Relaxed structures: I4/mmm In(001) on Pm-3m TaIr3(110)

6 cells of In(001) on 3 of TaIr3(110), with [100] along [1-11]; the film is strained by +1.8% and −4.0% in the plane and +2.8% along its normal. The learned potential PET-MAD placed the film on the substrate, for up to three pairs of terminations. DFT then relaxed up to 6 Å on each side of the interface, with the rest of the substrate held and the rest of the film rigid, and the same atoms of each slab alone.

The interface (In30Ir45Ta15), relaxed in r2SCAN+rVV10:
90
Lattice="3.886 5.4956 0 -7.772 5.4956 0 0 0 38.4" pbc="T T F"
Ta 0.001 2.75 7.337
Ta -3.885 2.75 7.337
Ir -3.886 5.491 7.31
Ir 0 5.491 7.31
Ta -3.885 8.246 7.337
Ir -3.886 10.986 7.31
Ir -1.944 1.389 8.489
Ir -1.943 4.103 8.49
Ir 1.943 4.103 8.49
Ir -5.83 6.885 8.489
Ir -1.944 6.885 8.489
Ir -1.943 9.598 8.49
Ir -0.001 2.747 9.927
Ta -3.888 5.496 9.926
Ta -0.002 5.496 9.926
Ta 3.884 5.496 9.926
Ir -3.887 8.242 9.927
Ir -0.001 8.242 9.927
Ir -1.943 1.373 11.309
Ir -1.943 4.12 11.311
Ir 1.943 4.12 11.311
Ir -5.829 6.869 11.309
Ir -1.943 6.869 11.309
Ir -1.943 9.616 11.311
Ir 0 0 12.69
Ta -3.886 2.748 12.69
Ta 0 2.748 12.69
Ir -3.886 5.496 12.69
Ir 0 5.496 12.69
Ta -3.886 8.243 12.69
Ir -1.943 1.374 14.064
Ir -5.829 4.122 14.064
Ir -1.943 4.122 14.064
Ir 1.943 4.122 14.064
Ir -5.829 6.87 14.064
Ir -1.943 6.869 14.064
Ir -3.886 2.748 15.442
Ir 0.002 2.748 15.444
Ir -3.888 8.243 15.444
Ta 0 0 15.461
Ta -3.886 5.495 15.461
Ta 0 5.496 15.461
Ir -1.94 1.378 16.784
Ir -1.945 4.115 16.779
Ir 1.941 4.117 16.784
Ir -5.827 6.874 16.784
Ir -1.941 6.876 16.779
Ir -1.946 9.614 16.784
Ir 0 0 18.138
Ir -3.886 5.496 18.134
Ir 0 5.496 18.134
Ta -3.886 2.748 18.253
Ta -0.002 2.747 18.258
Ta -3.884 8.245 18.258
Ir -5.82 4.124 19.525
Ir -1.937 4.131 19.514
Ir 1.941 4.121 19.525
Ir -5.827 6.87 19.525
Ir -1.95 6.861 19.514
Ir 1.934 6.868 19.525
In 0 0 21.002
In -3.877 5.489 21.026
In -0.009 5.503 21.026
In -1.912 2.757 21.804
In -5.824 8.244 21.834
In -1.966 8.236 21.805
In 2.031 5.343 23.684
In -5.933 5.655 23.678
In -3.167 4.37 24.012
In -0.749 6.602 24.013
In -0.15 2.562 24.168
In -3.741 8.436 24.167
In -0.005 0.003 26.447
In 1.938 2.75 26.447
In -5.186 3.666 26.447
In -0.652 4.582 26.447
In -3.243 6.414 26.447
In 1.291 7.33 26.447
In -0.33 2.287 28.833
In -2.921 4.119 28.833
In 1.613 5.035 28.833
In -5.512 5.95 28.833
In -0.978 6.866 28.833
In -3.569 8.698 28.833
In 1.937 2.748 31.233
In -0.654 4.58 31.233
In 3.88 5.496 31.233
In -3.245 6.412 31.233
In 1.289 7.327 31.233
In -1.302 9.159 31.233

The strained slab of I4/mmm In(001) alone (In30), relaxed in r2SCAN+rVV10:
30
Lattice="3.886 5.4956 0 -7.772 5.4956 0 0 0 23.04" pbc="T T F"
In 1.927 2.758 6.537
In -0.664 4.59 6.537
In 3.87 5.506 6.537
In -3.255 6.422 6.537
In 1.279 7.338 6.537
In -1.312 9.17 6.537
In -0.34 2.3 8.973
In -2.931 4.132 8.973
In 1.603 5.048 8.973
In -5.521 5.963 8.973
In -0.987 6.879 8.973
In -3.578 8.711 8.973
In -0.012 0.011 11.52
In -2.603 1.842 11.52
In 1.931 2.758 11.52
In -5.193 3.674 11.52
In -0.66 4.59 11.52
In -3.25 6.422 11.52
In -0.338 2.295 13.905
In -2.928 4.127 13.905
In 1.606 5.043 13.905
In -5.519 5.958 13.905
In -0.985 6.875 13.905
In -3.576 8.706 13.905
In 1.929 2.756 16.305
In -0.661 4.588 16.305
In 3.872 5.504 16.305
In -3.252 6.42 16.305
In 1.282 7.336 16.305
In -1.309 9.167 16.305

The interface (In30Ir45Ta15), relaxed in r2SCAN+rVV10:
90
Lattice="3.886 5.4956 0 -7.772 5.4956 0 0 0 38.4" pbc="T T F"
Ir -5.826 4.144 7.341
Ir -1.94 4.144 7.341
Ir 1.946 4.144 7.341
Ir -5.829 6.852 7.343
Ir -1.943 6.852 7.343
Ir 1.943 6.852 7.343
Ta 0.001 0.003 8.516
Ta -3.885 5.498 8.516
Ta 0.001 5.498 8.516
Ir -3.883 2.749 8.625
Ir 0.003 2.749 8.625
Ir -3.883 8.245 8.625
Ir -1.941 1.372 9.982
Ir -1.944 4.121 9.983
Ir 1.942 4.121 9.983
Ir -5.827 6.868 9.982
Ir -1.941 6.868 9.982
Ir -1.944 9.617 9.983
Ir 0 0.001 11.341
Ta -3.887 2.749 11.324
Ta -0.001 2.749 11.324
Ir -3.886 5.496 11.341
Ir 0 5.496 11.341
Ta -3.887 8.245 11.324
Ir -1.943 1.374 12.717
Ir -5.829 4.122 12.717
Ir -1.943 4.122 12.717
Ir 1.943 4.122 12.717
Ir -5.829 6.87 12.717
Ir -1.943 6.869 12.717
Ta 0 0 14.091
Ir -3.886 2.748 14.091
Ir 0 2.748 14.091
Ta -3.886 5.496 14.091
Ta 0 5.496 14.091
Ir -3.886 8.243 14.091
Ir -1.942 1.376 15.475
Ir -1.945 4.119 15.475
Ir 1.942 4.119 15.475
Ir -5.827 6.872 15.475
Ir -1.942 6.871 15.475
Ir -1.944 9.615 15.475
Ir -7.771 5.495 16.844
Ir -3.886 5.495 16.841
Ir -0.001 5.495 16.844
Ta 0 2.748 16.851
Ta -3.885 8.243 16.852
Ta -0.001 8.242 16.853
Ir -1.949 1.386 18.234
Ir -1.942 4.108 18.237
Ir 1.949 4.109 18.234
Ir -5.83 6.882 18.237
Ir -1.948 6.879 18.241
Ir -1.938 9.605 18.24
Ta 0.001 0.002 19.448
Ta -3.887 5.494 19.447
Ta -0.001 5.49 19.448
Ir 0.001 2.747 19.648
Ir -3.887 8.247 19.659
Ir 0.001 8.239 19.66
In -1.928 1.392 21.258
In -1.944 4.088 21.266
In 1.93 4.1 21.269
In -5.826 6.9 21.266
In -1.938 6.894 21.259
In -1.95 9.594 21.261
In -0.144 5.167 23.899
In -7.607 5.717 23.902
In -2.125 2.443 24.083
In -4.857 4.018 24.114
In -2.969 6.739 24.104
In -5.64 8.443 24.086
In -0.007 2.657 26.518
In -2.598 4.489 26.518
In 1.936 5.405 26.518
In -5.188 6.321 26.518
In -0.655 7.237 26.518
In -3.245 9.069 26.518
In -2.276 2.193 28.904
In -4.866 4.025 28.904
In -0.333 4.941 28.904
In -7.457 5.857 28.904
In -2.923 6.773 28.904
In -5.514 8.605 28.904
In -0.009 2.655 31.304
In -2.6 4.487 31.304
In 1.934 5.402 31.304
In -5.19 6.318 31.304
In -0.657 7.234 31.304
In -3.247 9.066 31.304
